Relaxed point defects in SnPbCa2Te4 (R-3m)

Each is one defect in a periodic cell, named by the atoms that it adds and removes. Nearby atoms may have rearranged, and its site needn't be the most stable one. Unless it was free, the lattice is the bulk crystal's, which may come from another functional.

One Te vacancy (Ca14Pb7Sn7Te27, charge +2), relaxed in r2SCAN+rVV10:
55
Lattice="-11.2848 -3.9092 0 -9.0279 7.8184 0 -2.257 -1.3031 -14.8903" pbc="T T T"
Sn -15.859 -1.332 -14.879
Sn -18 2.574 -14.887
Sn -9.033 2.672 -14.877
Sn -11.299 -1.299 -14.788
Te -13.574 -2.607 -13.045
Te -9.029 -2.62 -13.041
Te -20.339 1.284 -13.048
Te -15.798 1.326 -13.047
Te -11.292 1.319 -13.044
Te -6.759 1.284 -13.047
Ca -11.314 -3.903 -11.203
Ca -18.058 0.005 -11.204
Ca -13.532 0.023 -11.197
Ca -9.022 -0.023 -11.201
Ca -4.513 0.191 -11.09
Ca -15.96 3.816 -11.097
Ca -11.116 3.813 -11.087
Te -6.721 -1.331 -9.471
Te -13.541 2.665 -9.459
Te -11.328 6.492 -9.467
Te -11.287 -1.295 -9.392
Te -15.791 -1.218 -9.34
Te -18.131 2.581 -9.341
Te -8.952 2.554 -9.339
Pb -9.047 -2.591 -7.453
Pb -13.547 5.223 -7.46
Pb -13.523 -2.603 -7.447
Pb -11.288 1.297 -7.448
Pb -6.719 1.269 -7.41
Pb -15.803 1.361 -7.421
Pb -9.081 5.178 -7.414
Te -11.283 -3.921 -5.517
Te -13.549 0.004 -5.53
Te -9.041 0.008 -5.497
Te -4.489 -0.012 -5.495
Te -15.819 3.934 -5.513
Te -11.317 3.899 -5.496
Te -6.771 3.894 -5.536
Ca -11.312 -1.307 -3.736
Ca -6.765 -1.306 -3.729
Ca -18.049 2.589 -3.718
Ca -13.578 2.608 -3.71
Ca -9.022 2.627 -3.735
Ca -4.502 2.617 -3.716
Ca -11.279 6.51 -3.687
Te -2.252 1.341 -1.867
Te -13.576 5.197 -1.881
Te -8.991 5.2 -1.874
Te -9.107 -2.618 -1.813
Te -6.707 1.239 -1.802
Te -15.801 1.302 -1.85
Te -11.261 1.403 -1.802
Sn -11.21 -3.854 -0.11
Sn -4.612 0.05 -0.086
Sn -11.286 3.824 -0.093

One Te vacancy (Ca14Pb7Sn7Te27, charge -2, atomic moments summing to 1 μB), relaxed in r2SCAN+rVV10:
55
Lattice="-11.2848 -3.9092 0 -9.0279 7.8184 0 -2.257 -1.3031 -14.8903" pbc="T T T"
Sn -2.508 -1.312 -14.768
Sn -13.704 2.792 -14.796
Te -13.598 -2.578 -13.069
Te -9.09 -2.603 -13.079
Te -20.38 1.334 -13.067
Te -15.835 1.314 -13.081
Te -11.337 1.325 -13.074
Te -6.811 1.347 -13.076
Sn -13.666 5.241 -13.15
Ca -11.319 -3.887 -11.282
Ca -18.116 0.014 -11.282
Ca -13.58 0.032 -11.26
Ca -9.038 0.004 -11.322
Ca -4.577 0.08 -11.272
Ca -15.895 3.911 -11.267
Ca -11.285 3.919 -11.239
Te -15.827 -1.253 -9.414
Te -11.313 -1.271 -9.432
Te -6.807 -1.279 -9.443
Te -18.102 2.622 -9.404
Te -13.58 2.64 -9.43
Te -9.053 2.606 -9.411
Te -11.346 6.542 -9.446
Pb -13.566 -2.579 -7.493
Pb -9.068 -2.58 -7.472
Pb -15.834 1.341 -7.458
Pb -11.334 1.317 -7.473
Pb -6.807 1.319 -7.474
Pb -13.582 5.235 -7.488
Pb -9.073 5.231 -7.476
Te -9.059 0.022 -5.552
Te -11.34 3.937 -5.555
Te -6.809 3.931 -5.555
Te -11.324 -3.897 -5.548
Te -13.587 0.004 -5.543
Te -4.538 0.017 -5.548
Te -15.836 3.937 -5.538
Ca -11.315 -1.289 -3.673
Ca -6.758 -1.246 -3.661
Ca -18.095 2.631 -3.695
Ca -13.569 2.626 -3.682
Ca -9.069 2.636 -3.682
Ca -4.554 2.596 -3.665
Ca -11.328 6.545 -3.652
Te -8.986 -2.558 -1.929
Te -15.838 1.304 -1.904
Te -11.319 1.329 -1.89
Te -2.281 1.34 -1.901
Te -6.831 1.357 -1.898
Te -13.561 5.196 -1.879
Te -9.049 5.249 -1.914
Sn -13.623 -0.074 -0.076
Sn -8.999 0.027 -0.095
Sn -6.786 3.879 -0.063
Sn -15.834 4.041 -0.049

One Te vacancy (Ca14Pb7Sn7Te27, charge +1, atomic moments summing to 0.3 μB), relaxed in r2SCAN+rVV10:
55
Lattice="-11.2848 -3.9092 0 -9.0279 7.8184 0 -2.257 -1.3031 -14.8903" pbc="T T T"
Sn -6.716 -1.352 -14.873
Sn -11.297 -1.302 -14.865
Sn -9.03 2.627 -14.888
Sn -13.552 2.69 -14.876
Te -13.568 -2.607 -13.055
Te -20.325 1.29 -13.051
Te -15.797 1.318 -13.056
Te -6.767 1.29 -13.055
Te -9.028 -2.612 -13.048
Te -11.297 1.317 -13.049
Ca -11.302 -3.905 -11.217
Ca -18.057 0.003 -11.212
Ca -13.536 0.01 -11.21
Ca -9.029 -0.009 -11.213
Ca -4.512 0.112 -11.167
Ca -15.888 3.859 -11.17
Ca -11.189 3.857 -11.162
Te -6.734 -1.321 -9.458
Te -11.315 6.502 -9.455
Te -15.794 -1.264 -9.371
Te -11.285 -1.299 -9.392
Te -18.086 2.604 -9.372
Te -13.544 2.65 -9.446
Te -8.994 2.586 -9.367
Pb -13.536 -2.606 -7.451
Pb -9.035 -2.594 -7.456
Pb -11.292 1.3 -7.457
Pb -13.542 5.217 -7.46
Pb -15.806 1.335 -7.439
Pb -6.741 1.286 -7.435
Pb -9.062 5.2 -7.435
Te -11.284 -3.903 -5.512
Te -13.548 -0.005 -5.516
Te -9.041 0.009 -5.502
Te -4.512 -0.012 -5.503
Te -15.807 3.924 -5.512
Te -11.3 3.897 -5.504
Te -6.781 3.899 -5.528
Ca -11.298 -1.285 -3.685
Ca -6.785 -1.308 -3.685
Ca -18.055 2.604 -3.7
Ca -13.557 2.609 -3.693
Ca -9.009 2.609 -3.689
Ca -4.515 2.604 -3.698
Ca -11.284 6.511 -3.695
Te -15.804 1.302 -1.863
Te -2.255 1.318 -1.861
Te -13.555 5.21 -1.872
Te -9.009 5.208 -1.869
Te -9.108 -2.635 -1.798
Te -6.69 1.248 -1.785
Te -11.263 1.413 -1.793
Sn -13.566 -0.003 0.001
Sn -15.788 3.895 -0.009
Sn -9.108 7.772 -0.005

One Te vacancy (Ca14Pb7Sn7Te27, charge -1, atomic moments summing to 0.5 μB), relaxed in r2SCAN+rVV10:
55
Lattice="-11.2848 -3.9092 0 -9.0279 7.8184 0 -2.257 -1.3031 -14.8903" pbc="T T T"
Sn -18.134 2.714 -14.865
Sn -13.471 2.512 -14.789
Sn -14.245 5.256 -13.869
Te -13.642 -2.622 -13.066
Te -20.431 1.314 -13.061
Te -15.809 1.273 -13.067
Te -6.818 1.327 -13.087
Te -9.176 -2.613 -13.041
Te -11.277 1.282 -13.022
Ca -11.373 -3.913 -11.258
Ca -18.122 0.016 -11.289
Ca -9.011 -0.021 -11.268
Ca -4.615 0.135 -11.256
Ca -15.917 3.907 -11.315
Ca -13.57 -0.01 -11.241
Ca -11.214 3.85 -11.201
Te -6.777 -1.309 -9.457
Te -13.581 2.672 -9.485
Te -11.404 6.512 -9.491
Te -11.293 -1.281 -9.391
Te -15.825 -1.233 -9.384
Te -18.105 2.624 -9.408
Te -9.028 2.592 -9.382
Pb -13.563 -2.567 -7.471
Pb -9.05 -2.591 -7.465
Pb -11.335 1.322 -7.464
Pb -6.768 1.307 -7.462
Pb -15.822 1.373 -7.455
Pb -13.574 5.223 -7.475
Pb -9.072 5.234 -7.488
Te -9.034 0.026 -5.561
Te -6.811 3.948 -5.582
Te -11.3 -3.904 -5.548
Te -13.579 0.036 -5.528
Te -4.519 0.011 -5.526
Te -15.785 3.973 -5.456
Te -11.356 3.96 -5.502
Ca -11.259 -1.282 -3.719
Ca -18.064 2.631 -3.696
Ca -9.058 2.63 -3.709
Ca -4.581 2.621 -3.677
Ca -6.734 -1.185 -3.614
Ca -13.543 2.662 -3.615
Ca -11.301 6.569 -3.644
Te -2.247 1.421 -1.986
Te -8.941 -2.561 -1.911
Te -15.817 1.335 -1.89
Te -11.31 1.326 -1.896
Te -6.843 1.39 -1.874
Te -9.031 5.225 -1.924
Te -13.436 5.531 -1.474
Sn -8.975 -0.053 -0.081
Sn -0.405 -0.071 -0.09
Sn -13.613 -0.068 -0.02
Sn -6.756 3.908 -0.045

One Te vacancy (Ca14Pb7Sn7Te27, charge -3, atomic moments summing to 0.4 μB), relaxed in r2SCAN+rVV10:
55
Lattice="-11.2848 -3.9092 0 -9.0279 7.8184 0 -2.257 -1.3031 -14.8903" pbc="T T T"
Sn -2.553 -1.397 -14.767
Sn -13.641 2.915 -14.759
Te -13.596 -2.56 -13.055
Te -9.089 -2.603 -13.071
Te -20.38 1.325 -13.064
Te -15.856 1.312 -13.061
Te -11.312 1.32 -13.055
Te -6.813 1.345 -13.077
Sn -13.681 5.293 -13.099
Ca -11.322 -3.886 -11.295
Ca -18.114 0.016 -11.288
Ca -13.587 0.034 -11.278
Ca -9.032 0.008 -11.32
Ca -4.58 0.045 -11.283
Ca -15.866 3.933 -11.291
Ca -11.327 3.937 -11.281
Te -15.829 -1.257 -9.411
Te -11.315 -1.272 -9.43
Te -6.825 -1.27 -9.4
Te -18.102 2.635 -9.408
Te -13.581 2.639 -9.425
Te -9.067 2.616 -9.413
Te -11.333 6.546 -9.427
Pb -13.57 -2.578 -7.495
Pb -9.066 -2.58 -7.47
Pb -15.835 1.33 -7.463
Pb -11.331 1.32 -7.476
Pb -6.826 1.323 -7.479
Pb -13.584 5.235 -7.488
Pb -9.061 5.236 -7.486
Te -11.332 -3.915 -5.553
Te -13.592 0.004 -5.551
Te -9.059 0.016 -5.557
Te -4.543 0.022 -5.559
Te -11.336 3.934 -5.554
Te -15.831 3.935 -5.538
Te -6.816 3.936 -5.538
Ca -11.319 -1.333 -3.68
Ca -6.745 -1.241 -3.66
Ca -18.087 2.644 -3.685
Ca -13.552 2.617 -3.667
Ca -9.084 2.618 -3.668
Ca -4.554 2.599 -3.662
Ca -11.341 6.546 -3.647
Te -11.314 1.221 -1.951
Te -8.956 -2.545 -1.949
Te -15.835 1.309 -1.906
Te -2.302 1.327 -1.911
Te -6.829 1.363 -1.897
Te -13.567 5.212 -1.895
Te -9.043 5.247 -1.927
Sn -13.58 -0.058 -0.079
Sn -9.037 0.028 -0.114
Sn -6.78 3.869 -0.028
Sn -15.809 4.047 -0.049

One Ca vacancy (Ca13Pb7Sn7Te28, charge -2), relaxed in r2SCAN+rVV10:
55
Lattice="-11.2848 -3.9092 0 -9.0279 7.8184 0 -2.257 -1.3031 -14.8903" pbc="T T T"
Sn -11.282 -1.303 -14.881
Te -13.535 -2.614 -13.038
Te -9.033 -2.603 -13.041
Te -20.352 1.283 -13.024
Te -15.805 1.345 -12.999
Te -11.291 1.283 -13.039
Te -6.734 1.272 -13.013
Te -13.544 5.211 -13.044
Ca -11.278 -3.924 -11.215
Ca -18.062 -0.005 -11.218
Ca -13.542 0 -11.207
Ca -9.012 0.002 -11.199
Ca -4.504 0.003 -11.199
Ca -15.801 3.926 -11.193
Ca -11.291 3.897 -11.206
Te -15.789 -1.287 -9.388
Te -11.276 -1.331 -9.424
Te -6.742 -1.29 -9.394
Te -18.05 2.604 -9.388
Te -13.543 2.607 -9.385
Te -9.04 2.623 -9.41
Te -11.277 6.513 -9.388
Pb -15.796 1.302 -7.464
Pb -13.517 -2.634 -7.404
Pb -9.121 -2.634 -7.393
Pb -6.704 1.244 -7.399
Pb -11.26 1.389 -7.399
Pb -13.522 5.24 -7.395
Pb -9.057 5.215 -7.403
Te -11.29 -3.919 -5.511
Te -13.544 -0.005 -5.504
Te -9.027 -0.005 -5.49
Te -4.522 0.003 -5.525
Te -15.802 3.903 -5.502
Te -11.285 3.894 -5.522
Te -6.771 3.905 -5.506
Ca -11.292 -1.337 -3.694
Ca -6.734 -1.298 -3.693
Ca -18.084 2.604 -3.692
Ca -13.522 2.632 -3.695
Ca -9.042 2.629 -3.694
Ca -4.498 2.579 -3.694
Te -9.015 -2.6 -1.871
Te -15.787 1.307 -1.883
Te -11.274 1.303 -1.87
Te -6.764 1.308 -1.867
Te -2.252 1.329 -1.838
Te -13.532 5.21 -1.848
Te -9.006 5.205 -1.834
Sn -13.566 -0.114 -0.059
Sn -15.677 3.941 -0.067
Sn -6.852 3.986 -0.06
Sn -4.485 0.009 -0.039
Sn -11.314 3.921 -0.038
Sn -9.029 7.791 -0.043

One Pb vacancy (Ca14Pb6Sn7Te28, charge -2), relaxed in r2SCAN+rVV10:
55
Lattice="-11.2848 -3.9092 0 -9.0279 7.8184 0 -2.257 -1.3031 -14.8903" pbc="T T T"
Sn -18.055 2.593 -14.888
Te -13.554 -2.622 -13.039
Te -9.026 -2.619 -13.042
Te -20.315 1.289 -13.038
Te -15.807 1.299 -13.041
Te -11.287 1.307 -13.049
Te -6.774 1.295 -13.045
Te -13.542 5.203 -13.039
Ca -11.294 -3.913 -11.165
Ca -18.051 -0.004 -11.189
Ca -13.531 0.006 -11.169
Ca -9.021 -0.015 -11.17
Ca -4.517 -0.029 -11.142
Ca -15.774 3.921 -11.142
Ca -11.308 3.921 -11.141
Te -15.801 -1.306 -9.389
Te -11.276 -1.305 -9.382
Te -6.778 -1.298 -9.396
Te -18.039 2.6 -9.394
Te -13.537 2.592 -9.395
Te -9.022 2.618 -9.392
Te -11.271 6.522 -9.398
Pb -13.583 -2.702 -7.462
Pb -8.93 -2.596 -7.462
Pb -11.34 1.383 -7.461
Pb -6.712 1.219 -7.439
Pb -15.75 1.394 -7.434
Pb -9.12 5.201 -7.438
Te -11.294 -3.903 -5.503
Te -13.534 -0.001 -5.505
Te -9.026 -0.016 -5.506
Te -4.516 0.009 -5.502
Te -15.806 3.901 -5.5
Te -11.273 3.898 -5.502
Te -6.771 3.906 -5.52
Ca -6.744 -1.318 -3.755
Ca -13.536 2.633 -3.754
Ca -11.305 6.501 -3.758
Ca -11.28 -1.303 -3.708
Ca -18.038 2.605 -3.735
Ca -9.026 2.617 -3.732
Ca -4.52 2.593 -3.729
Te -9.02 -2.598 -1.861
Te -15.78 1.312 -1.859
Te -11.274 1.306 -1.857
Te -6.764 1.296 -1.851
Te -2.239 1.303 -1.856
Te -13.535 5.22 -1.858
Te -9.022 5.22 -1.859
Sn -11.281 -3.903 -0.009
Sn -13.537 -0.002 -0.004
Sn -9.032 -0.005 0
Sn -4.517 -0.005 -0.003
Sn -11.273 3.91 -0.007
Sn -6.762 3.908 -0.009

One Sn vacancy (Ca14Pb7Sn6Te28, charge -2), relaxed in r2SCAN+rVV10:
55
Lattice="-11.2848 -3.9092 0 -9.0279 7.8184 0 -2.257 -1.3031 -14.8903" pbc="T T T"
Sn -15.741 -1.377 -14.883
Sn -18.141 2.587 -14.878
Sn -13.505 2.697 -14.875
Te -13.549 -2.581 -13.037
Te -9.054 -2.608 -13.03
Te -20.286 1.282 -13.036
Te -15.806 1.302 -13.03
Te -11.284 1.317 -13.028
Te -6.765 1.279 -13.031
Te -13.574 5.191 -13.029
Ca -11.313 -3.924 -11.273
Ca -4.488 -0.015 -11.268
Ca -11.283 3.941 -11.266
Ca -18.057 0.003 -11.235
Ca -13.552 -0.006 -11.234
Ca -9.029 0 -11.223
Ca -15.8 3.906 -11.236
Te -15.795 -1.312 -9.375
Te -11.274 -1.303 -9.388
Te -6.767 -1.296 -9.389
Te -18.064 2.611 -9.385
Te -13.53 2.618 -9.384
Te -9.028 2.611 -9.385
Te -11.284 6.523 -9.391
Pb -9.026 -2.599 -7.456
Pb -15.794 1.307 -7.455
Pb -9.027 5.212 -7.451
Pb -13.543 -2.605 -7.447
Pb -11.286 1.302 -7.45
Pb -6.778 1.3 -7.444
Pb -13.546 5.205 -7.443
Te -11.286 -3.917 -5.509
Te -13.545 -0.002 -5.513
Te -9.042 -0.011 -5.513
Te -4.507 -0.005 -5.513
Te -15.805 3.9 -5.511
Te -11.297 3.909 -5.509
Te -6.777 3.919 -5.523
Ca -6.772 -1.301 -3.661
Ca -13.543 2.606 -3.673
Ca -9.018 2.612 -3.662
Ca -4.516 2.603 -3.663
Ca -11.289 -1.336 -3.633
Ca -18.085 2.623 -3.63
Ca -11.259 6.532 -3.628
Te -8.998 -2.584 -1.867
Te -15.809 1.326 -1.869
Te -11.287 1.288 -1.872
Te -6.765 1.303 -1.865
Te -2.286 1.326 -1.861
Te -13.517 5.213 -1.868
Te -9.025 5.187 -1.862
Sn -9.068 -0.089 -0.023
Sn -4.427 0.021 -0.018
Sn -6.834 3.986 -0.016

One interstitial Te atom (Ca14Pb7Sn7Te29, charge -2), loosely relaxed in r2SCAN+rVV10:
57
Lattice="-11.2848 -3.9092 0 -9.0279 7.8184 0 -2.257 -1.3031 -14.8903" pbc="T T T"
Sn -11.288 6.481 -14.675
Te -13.598 -2.18 -13.272
Te -19.937 1.035 -13.288
Te -13.933 5.05 -13.295
Te -9.09 -2.58 -13.096
Te -6.789 1.246 -13.115
Te -15.797 1.318 -13.056
Te -11.256 1.329 -13.097
Te -11.246 6.498 -11.823
Ca -9.024 0.002 -11.251
Ca -17.975 -0.064 -11.238
Ca -13.534 0.091 -11.229
Ca -4.675 0.1 -11.209
Ca -15.878 3.899 -11.238
Ca -11.09 -3.785 -11.136
Ca -11.24 3.684 -11.138
Te -15.741 -1.289 -9.37
Te -6.782 -1.317 -9.386
Te -11.3 -1.239 -9.383
Te -18.044 2.548 -9.37
Te -8.954 2.591 -9.363
Te -13.584 2.656 -9.377
Te -11.276 6.507 -8.651
Pb -9.042 -2.617 -7.455
Pb -15.791 1.29 -7.384
Pb -11.299 1.334 -7.432
Pb -6.723 1.297 -7.406
Pb -13.542 -2.569 -7.319
Pb -13.592 5.202 -7.312
Pb -8.981 5.167 -7.322
Te -9.05 -0.02 -5.568
Te -11.253 -3.891 -5.472
Te -13.517 0.081 -5.458
Te -15.93 3.869 -5.468
Te -11.293 3.878 -5.47
Te -6.682 3.856 -5.451
Te -4.537 0.01 -5.442
Ca -11.273 -1.331 -3.666
Ca -6.814 -1.33 -3.712
Ca -13.568 2.642 -3.715
Ca -9.032 2.597 -3.733
Ca -4.471 2.606 -3.66
Ca -11.233 6.541 -3.684
Ca -18.127 2.615 -3.632
Te -11.3 1.289 -1.988
Te -6.803 1.284 -2.042
Te -15.832 1.363 -1.981
Te -13.504 5.236 -1.997
Te -2.26 1.325 -1.861
Te -9.043 5.146 -1.889
Te -9.007 -2.578 -1.848
Sn -4.588 -0.039 -0.127
Sn -13.499 0.087 -0.089
Sn -9.074 0.074 -0.1
Sn -15.767 3.847 -0.064
Sn -11.355 3.928 -0.078
Sn -6.689 3.865 -0.11

One interstitial Te atom (Ca14Pb7Sn7Te29, charge -1, atomic moments summing to 0.6 μB), relaxed in r2SCAN+rVV10:
57
Lattice="-11.2848 -3.9092 0 -9.0279 7.8184 0 -2.257 -1.3031 -14.8903" pbc="T T T"
Sn -11.282 6.51 -14.555
Te -8.972 -2.564 -13.164
Te -13.574 -2.33 -13.239
Te -20.061 1.145 -13.249
Te -11.284 1.195 -13.175
Te -6.862 1.334 -13.171
Te -13.811 5.072 -13.243
Te -15.801 1.288 -13.065
Ca -4.752 0.15 -11.357
Ca -11.03 -3.746 -11.315
Ca -9.023 -0.004 -11.272
Ca -11.295 3.572 -11.34
Te -11.267 6.477 -11.257
Ca -18.026 -0.017 -11.238
Ca -13.55 0.033 -11.235
Ca -15.835 3.888 -11.238
Te -15.78 -1.301 -9.405
Te -11.293 -1.279 -9.415
Te -6.762 -1.303 -9.424
Te -18.062 2.59 -9.4
Te -13.56 2.632 -9.405
Te -9.012 2.607 -9.42
Te -11.263 6.549 -8.39
Pb -9.058 -2.604 -7.458
Pb -15.798 1.3 -7.402
Pb -11.283 1.347 -7.442
Pb -6.74 1.281 -7.438
Pb -13.556 -2.399 -7.339
Pb -13.685 5.139 -7.344
Pb -8.873 5.104 -7.342
Te -9.04 0.004 -5.56
Te -11.253 -3.877 -5.497
Te -4.565 0.01 -5.473
Te -11.283 3.873 -5.483
Te -13.52 0.14 -5.419
Te -6.645 3.824 -5.424
Te -15.948 3.854 -5.447
Ca -11.25 -1.321 -3.687
Ca -6.829 -1.322 -3.702
Ca -9.022 2.621 -3.701
Ca -13.56 2.677 -3.684
Ca -11.256 6.549 -3.742
Ca -18.137 2.581 -3.648
Ca -4.429 2.57 -3.638
Te -11.283 1.29 -1.958
Te -6.777 1.293 -1.98
Te -13.512 5.269 -1.966
Te -15.818 1.333 -1.948
Te -9.089 5.226 -1.861
Te -9.035 -2.647 -1.846
Te -2.169 1.29 -1.849
Sn -9.046 -0.002 -0.156
Sn -6.754 3.919 -0.15
Sn -4.514 -0.003 -0.142
Sn -13.488 0.054 -0.102
Sn -15.773 3.838 -0.091
Sn -11.36 3.921 -0.098

One interstitial Ca atom (Ca15Pb7Sn7Te28, charge +2), relaxed in r2SCAN+rVV10:
57
Lattice="-11.2848 -3.9092 0 -9.0279 7.8184 0 -2.257 -1.3031 -14.8903" pbc="T T T"
Sn -11.241 -1.407 -14.815
Sn -2.383 -1.292 -14.817
Sn -15.745 -1.215 -14.816
Ca -15.778 3.921 -14.279
Te -20.344 1.295 -13.059
Te -11.272 1.277 -13.064
Te -6.771 1.324 -13.06
Te -13.554 -2.609 -13.04
Te -9.09 -2.583 -12.89
Te -15.804 1.232 -12.89
Te -13.49 5.25 -12.858
Ca -11.31 -3.904 -11.133
Ca -18.077 0.03 -11.128
Ca -13.535 -0.017 -11.136
Ca -9.005 0 -11.127
Ca -4.502 0.019 -11.127
Ca -11.296 3.878 -11.126
Ca -15.788 3.916 -10.875
Te -15.809 -1.3 -9.368
Te -11.279 -1.29 -9.375
Te -9.03 2.608 -9.383
Te -11.276 6.503 -9.366
Te -6.76 -1.246 -9.316
Te -18.097 2.603 -9.323
Te -13.506 2.568 -9.314
Pb -13.548 -2.612 -7.468
Pb -9.045 -2.586 -7.428
Pb -15.816 1.293 -7.426
Pb -11.266 1.29 -7.427
Pb -6.756 1.333 -7.426
Pb -13.52 5.212 -7.416
Pb -9.061 5.195 -7.429
Te -11.284 -3.907 -5.508
Te -13.548 -0.029 -5.512
Te -9.037 0.008 -5.489
Te -4.522 0.022 -5.54
Te -15.823 3.896 -5.546
Te -11.279 3.887 -5.517
Te -6.784 3.913 -5.499
Ca -11.293 -1.312 -3.762
Ca -6.806 -1.299 -3.771
Ca -18.044 2.606 -3.762
Ca -13.547 2.559 -3.775
Ca -9.032 2.622 -3.751
Ca -4.529 2.601 -3.759
Ca -11.266 6.542 -3.766
Te -13.55 5.2 -2.262
Te -15.82 1.296 -1.851
Te -6.765 1.336 -1.854
Te -8.999 5.202 -1.857
Te -9.083 -2.636 -1.847
Te -11.23 1.274 -1.849
Te -2.268 1.368 -1.845
Sn -4.53 0.457 -0.151
Sn -16.182 3.7 -0.16
Sn -10.896 3.668 -0.166
Sn -6.768 3.916 -0.009

One interstitial Ca atom (Ca15Pb7Sn7Te28, charge +1, atomic moments summing to 0.5 μB), relaxed in r2SCAN+rVV10:
57
Lattice="-11.2848 -3.9092 0 -9.0279 7.8184 0 -2.257 -1.3031 -14.8903" pbc="T T T"
Sn -11.256 -1.435 -14.823
Sn -2.36 -1.328 -14.813
Sn -15.764 -1.222 -14.786
Ca -15.799 4.335 -14.375
Te -20.299 1.257 -13.07
Te -11.292 1.272 -13.073
Te -13.585 -2.624 -13.017
Te -15.797 1.373 -12.993
Te -6.767 1.387 -12.851
Te -9.175 -2.599 -12.837
Te -13.42 5.212 -12.824
Ca -13.561 0.006 -11.187
Ca -11.346 -3.955 -11.129
Ca -9.029 -0.001 -11.117
Ca -4.503 -0.002 -11.109
Ca -18.034 0.074 -11.134
Ca -11.256 3.848 -11.124
Ca -15.791 3.914 -10.926
Te -15.78 -1.293 -9.365
Te -11.316 -1.308 -9.382
Te -9.001 2.606 -9.356
Te -6.77 -1.262 -9.315
Te -18.083 2.606 -9.317
Te -13.518 2.568 -9.324
Te -11.273 6.462 -9.334
Pb -13.546 -2.634 -7.45
Pb -9.048 -2.601 -7.447
Pb -15.816 1.268 -7.412
Pb -11.28 1.267 -7.443
Pb -6.725 1.33 -7.416
Pb -13.554 5.207 -7.411
Pb -9.031 5.176 -7.407
Te -15.845 3.867 -5.552
Te -11.304 3.883 -5.557
Te -11.264 -3.923 -5.512
Te -13.566 -0.089 -5.497
Te -9.021 0.01 -5.535
Te -4.509 0.008 -5.509
Te -6.763 3.883 -5.458
Ca -11.224 -1.293 -3.776
Ca -6.804 -1.345 -3.765
Ca -13.554 2.493 -3.802
Ca -9.098 2.632 -3.769
Ca -18.053 2.587 -3.733
Ca -11.24 6.511 -3.75
Ca -4.536 2.54 -3.618
Te -13.527 5.088 -2.298
Te -7.009 1.257 -1.957
Te -2.057 1.321 -1.934
Te -9.056 -2.654 -1.842
Te -15.819 1.307 -1.832
Te -11.286 1.277 -1.826
Te -8.98 5.19 -1.834
Sn -4.532 0.864 -0.315
Sn -10.992 3.707 -0.152
Sn -16.093 3.72 -0.119
Sn -6.736 3.829 -0.005

One interstitial Pb atom (Ca14Pb8Sn7Te28, charge +2), loosely relaxed in r2SCAN+rVV10:
57
Lattice="-11.2848 -3.9092 0 -9.0279 7.8184 0 -2.257 -1.3031 -14.8903" pbc="T T T"
Sn -11.265 -1.39 -14.8
Sn -2.366 -1.279 -14.82
Sn -15.737 -1.227 -14.8
Pb -15.869 3.851 -14.31
Te -6.785 1.312 -13.057
Te -13.559 -2.604 -13.037
Te -20.379 1.297 -13.048
Te -11.262 1.292 -13.049
Te -13.398 5.276 -12.921
Te -9.211 -2.532 -12.837
Te -15.777 1.099 -12.834
Ca -11.344 -3.922 -11.1
Ca -18.095 0.012 -11.114
Ca -13.498 -0.034 -11.106
Ca -9.001 0.017 -11.106
Ca -4.503 0.017 -11.134
Ca -11.309 3.867 -11.097
Ca -15.802 3.909 -10.988
Te -15.805 -1.305 -9.364
Te -6.746 -1.272 -9.351
Te -9.031 2.608 -9.359
Te -11.266 -1.295 -9.35
Te -18.081 2.607 -9.346
Te -13.537 2.581 -9.332
Te -11.295 6.499 -9.346
Pb -13.553 -2.606 -7.46
Pb -9.011 -2.594 -7.448
Pb -15.831 1.298 -7.438
Pb -11.288 1.296 -7.424
Pb -6.733 1.317 -7.434
Pb -13.535 5.208 -7.414
Pb -9.05 5.209 -7.432
Te -11.247 -3.887 -5.522
Te -13.557 -0.028 -5.502
Te -9.044 0.012 -5.501
Te -4.511 0.029 -5.537
Te -15.817 3.894 -5.534
Te -11.274 3.894 -5.527
Te -6.785 3.906 -5.5
Ca -11.286 -1.296 -3.759
Ca -6.808 -1.279 -3.784
Ca -18.035 2.608 -3.761
Ca -13.542 2.558 -3.772
Ca -9.038 2.622 -3.753
Ca -4.535 2.605 -3.754
Ca -11.212 6.568 -3.794
Te -13.504 5.245 -2.339
Te -9.035 -2.614 -1.857
Te -6.763 1.338 -1.85
Te -2.26 1.356 -1.859
Te -8.994 5.209 -1.858
Te -15.815 1.319 -1.84
Te -11.251 1.3 -1.848
Sn -4.51 0.447 -0.168
Sn -16.249 3.67 -0.114
Sn -10.878 3.694 -0.147
Sn -6.768 3.896 -0.009

One interstitial Pb atom (Ca14Pb8Sn7Te28, charge +1, atomic moments summing to 0.5 μB), loosely relaxed in r2SCAN+rVV10:
57
Lattice="-11.2848 -3.9092 0 -9.0279 7.8184 0 -2.257 -1.3031 -14.8903" pbc="T T T"
Sn -2.258 -1.303 -14.862
Sn -9.11 2.63 -14.884
Sn -11.304 -1.418 -14.805
Sn -15.731 -1.243 -14.822
Pb -15.854 4.654 -14.4
Te -13.581 -2.624 -13.019
Te -15.78 1.218 -12.983
Te -20.322 1.271 -13.041
Te -11.308 1.273 -13.049
Te -6.81 1.361 -12.871
Te -13.272 5.24 -12.861
Te -9.334 -2.583 -12.769
Ca -13.542 -0.028 -11.155
Ca -11.409 -3.991 -11.063
Ca -18.039 0.047 -11.121
Ca -9.057 -0.002 -11.104
Ca -4.512 -0.007 -11.124
Ca -11.244 3.804 -11.077
Ca -15.795 3.881 -11.103
Te -15.783 -1.311 -9.362
Te -6.771 -1.312 -9.372
Te -11.314 -1.324 -9.35
Te -18.058 2.608 -9.339
Te -13.553 2.566 -9.344
Te -8.982 2.591 -9.335
Te -11.324 6.434 -9.309
Pb -9.025 -2.608 -7.45
Pb -13.546 -2.65 -7.444
Pb -15.817 1.272 -7.423
Pb -11.283 1.264 -7.443
Pb -6.713 1.294 -7.431
Pb -13.597 5.175 -7.412
Pb -9.036 5.182 -7.411
Te -11.313 3.867 -5.561
Te -11.239 -3.922 -5.524
Te -13.541 -0.093 -5.519
Te -8.996 0.015 -5.531
Te -4.511 -0.004 -5.514
Te -15.848 3.852 -5.525
Te -6.774 3.884 -5.485
Ca -11.178 -1.301 -3.768
Ca -6.778 -1.342 -3.754
Ca -13.563 2.462 -3.781
Ca -9.099 2.642 -3.77
Ca -11.22 6.522 -3.793
Ca -18.051 2.586 -3.695
Ca -4.525 2.57 -3.698
Te -13.461 5.093 -2.322
Te -2.068 1.316 -1.962
Te -6.957 1.301 -1.938
Te -8.981 -2.636 -1.832
Te -15.819 1.278 -1.826
Te -11.284 1.273 -1.834
Te -9.017 5.194 -1.833
Sn -4.519 0.939 -0.355
Sn -11.122 3.723 -0.071
Sn -15.968 3.693 0.001
